Relaxed point defects in TiV2Tc2 (I4/mmm)

Each is one defect in a periodic cell, named by the atoms that it adds and removes. Nearby atoms may have rearranged, and its site needn't be the most stable one. Unless it was free, the lattice is the bulk crystal's, which may come from another functional.

One Ti vacancy (Tc24Ti11V24), relaxed in r2SCAN:
59
Lattice="9.0871 3.029 0 4.5435 -4.5435 7.6145 4.5435 -4.5435 -7.6145" pbc="T T T"
Tc 6.051 -3.043 -6.019
Tc 9.089 -3.032 -6.008
V 7.563 -4.546 -4.599
V 10.625 -4.519 -4.63
V 10.627 -1.551 -4.629
V 7.583 -1.515 -4.595
V 13.6 -1.548 -4.631
V 9.081 -6.067 -3.012
V 6.058 -3.032 -3.026
V 9.098 -3.029 -3.02
V 12.114 -3.031 -3.009
V 15.125 -3.03 -3.042
V 9.091 -0.004 -3.013
V 12.119 -0.02 -3.041
Tc 7.569 -4.551 -1.615
Tc 10.602 -4.558 -1.614
Tc 13.644 -4.552 -1.618
Tc 16.666 -4.556 -1.598
Tc 4.536 -1.517 -1.611
Tc 7.568 -1.498 -1.604
Tc 10.592 -1.508 -1.617
Tc 13.629 -1.517 -1.618
Tc 10.59 1.517 -1.598
Ti 12.127 -6.061 -0.004
Ti 15.182 -6.097 0.032
Ti 9.089 -6.048 -0.002
Ti 6.048 -3.029 -0.004
Ti 9.083 -3.022 -0.005
Ti 12.113 -3.033 -0.002
Ti 15.14 -3.04 -0.009
Ti 3.044 -0.007 -0.006
Ti 6.078 0.018 0.026
Ti 9.048 0.033 0.031
Ti 12.103 -0.008 -0.008
Tc 9.064 3.003 0.02
Tc 7.568 -4.56 1.611
Tc 10.606 -4.55 1.606
Tc 13.651 -4.554 1.608
Tc 16.682 -4.586 1.573
Tc 4.529 -1.514 1.612
Tc 7.563 -1.512 1.606
Tc 10.587 -1.501 1.607
Tc 13.624 -1.519 1.606
Tc 10.559 1.531 1.573
V 9.094 -6.072 3.013
V 6.049 -3.029 3.029
V 9.084 -3.027 3.014
V 12.113 -3.032 3.016
V 15.139 -3.036 3.024
V 9.051 0.022 2.984
V 12.109 -0.006 3.022
V 10.595 -4.55 4.598
V 7.565 -4.549 4.602
V 7.581 -1.499 4.587
V 10.599 -1.512 4.6
V 13.629 -1.517 4.584
Tc 6.035 -3.058 6.037
Tc 9.095 -3.031 6.009
Tc 12.134 -3.011 5.999

One V vacancy (Tc24Ti12V23), relaxed in r2SCAN:
59
Lattice="9.0871 3.029 0 4.5435 -4.5435 7.6145 4.5435 -4.5435 -7.6145" pbc="T T T"
Ti 4.544 -4.544 -7.584
Tc 6.046 -3.037 -5.953
Tc 9.087 -3.029 -6.009
Tc 12.128 -3.021 -5.953
V 7.604 -4.543 -4.608
V 10.613 -4.54 -4.604
V 7.561 -1.518 -4.604
V 10.57 -1.515 -4.608
V 9.088 -6.06 -3.011
V 6.043 -6.041 -3.032
V 6.037 -3.048 -3.033
V 9.087 -3.029 -3.015
V 12.137 -3.011 -3.033
V 9.086 0.002 -3.011
V 12.132 -0.017 -3.032
Tc 7.576 -7.574 -1.593
Tc 4.544 -4.544 -1.625
Tc 7.562 -4.546 -1.625
Tc 10.603 -4.543 -1.609
Tc 13.635 -4.532 -1.625
Tc 4.539 -1.526 -1.625
Tc 7.571 -1.515 -1.609
Tc 10.612 -1.512 -1.625
Tc 10.598 1.516 -1.593
Ti 6.064 -6.064 -0.008
Ti 9.09 -6.069 0.012
Ti 12.116 -6.06 -0.008
Ti 15.158 -6.057 0.01
Ti 3.023 -3.024 -0.008
Ti 6.055 -3.03 -0.014
Ti 9.087 -3.029 -0.011
Ti 12.119 -3.029 -0.014
Ti 3.016 -0.001 0.01
Ti 6.058 0.002 -0.008
Ti 9.085 0.011 0.012
Tc 4.544 -4.544 1.607
Tc 7.57 -4.545 1.605
Tc 10.604 -4.542 1.605
Tc 13.632 -4.541 1.604
Tc 4.542 -1.517 1.604
Tc 7.57 -1.516 1.605
Tc 10.604 -1.513 1.605
Tc 16.671 -4.557 1.675
Tc 1.503 -1.501 1.675
V 6.064 -6.063 3.02
V 9.088 -6.029 3.008
V 3.023 -3.024 3.02
V 6.058 -3.03 3.017
V 9.087 -3.029 3.011
V 12.117 -3.028 3.017
V 9.086 -0.029 3.008
V 4.544 -4.544 4.609
V 7.567 -4.548 4.605
V 10.603 -4.547 4.599
V 7.571 -1.511 4.599
V 10.607 -1.51 4.605
Tc 6.055 -3.033 6.015
Tc 9.087 -3.029 6.009
Tc 12.119 -3.025 6.015

One Tc vacancy (Tc23Ti12V24), relaxed in r2SCAN:
59
Lattice="9.0871 3.029 0 4.5435 -4.5435 7.6145 4.5435 -4.5435 -7.6145" pbc="T T T"
Tc 6.058 -3.028 -6
Tc 9.087 -3.029 -6.006
Tc 12.116 -3.03 -6
V 4.544 -4.544 -4.61
V 7.559 -4.545 -4.594
V 10.597 -4.545 -4.604
V 7.577 -1.513 -4.604
V 10.615 -1.513 -4.594
V 9.077 -6.057 -3.017
V 3.058 -3.055 -2.985
V 6.037 -3.054 -2.989
V 9.087 -3.029 -3.02
V 12.137 -3.004 -2.989
V 15.116 -3.003 -2.985
V 9.097 -0.001 -3.017
Tc 7.562 -4.543 -1.609
Tc 10.603 -4.535 -1.612
Tc 13.624 -4.536 -1.61
Tc 16.646 -4.534 -1.606
Tc 1.528 -1.524 -1.606
Tc 4.55 -1.522 -1.61
Tc 7.571 -1.523 -1.612
Tc 10.612 -1.515 -1.609
Ti 9.077 -6.057 0.002
Ti 12.109 -6.052 0.001
Ti 15.144 -6.051 0.003
Ti 3.063 -3.061 -0.029
Ti 6.03 -3.06 -0.025
Ti 9.087 -3.029 0.004
Ti 12.144 -2.999 -0.025
Ti 15.111 -2.997 -0.029
Ti 0 0 0.001
Ti 3.03 -0.007 0.003
Ti 6.065 -0.006 0.001
Ti 9.098 -0.001 0.002
Tc 7.562 -4.544 1.603
Tc 10.603 -4.54 1.604
Tc 13.631 -4.533 1.603
Tc 16.652 -4.537 1.614
Tc 1.522 -1.521 1.614
Tc 4.543 -1.526 1.603
Tc 7.571 -1.518 1.604
Tc 10.612 -1.514 1.603
Tc 4.544 -4.544 1.653
V 6.064 -6.064 3.018
V 9.087 -6.07 3.02
V 3.023 -3.023 3.018
V 6.064 -3.024 3.014
V 9.087 -3.029 3.009
V 12.11 -3.034 3.014
V 9.087 0.012 3.02
V 4.544 -4.544 4.612
V 7.574 -4.549 4.598
V 10.61 -4.548 4.596
V 7.564 -1.51 4.596
V 10.6 -1.509 4.598
Tc 6.054 -3.029 6.006
Tc 9.087 -3.029 6.003
Tc 12.12 -3.029 6.006
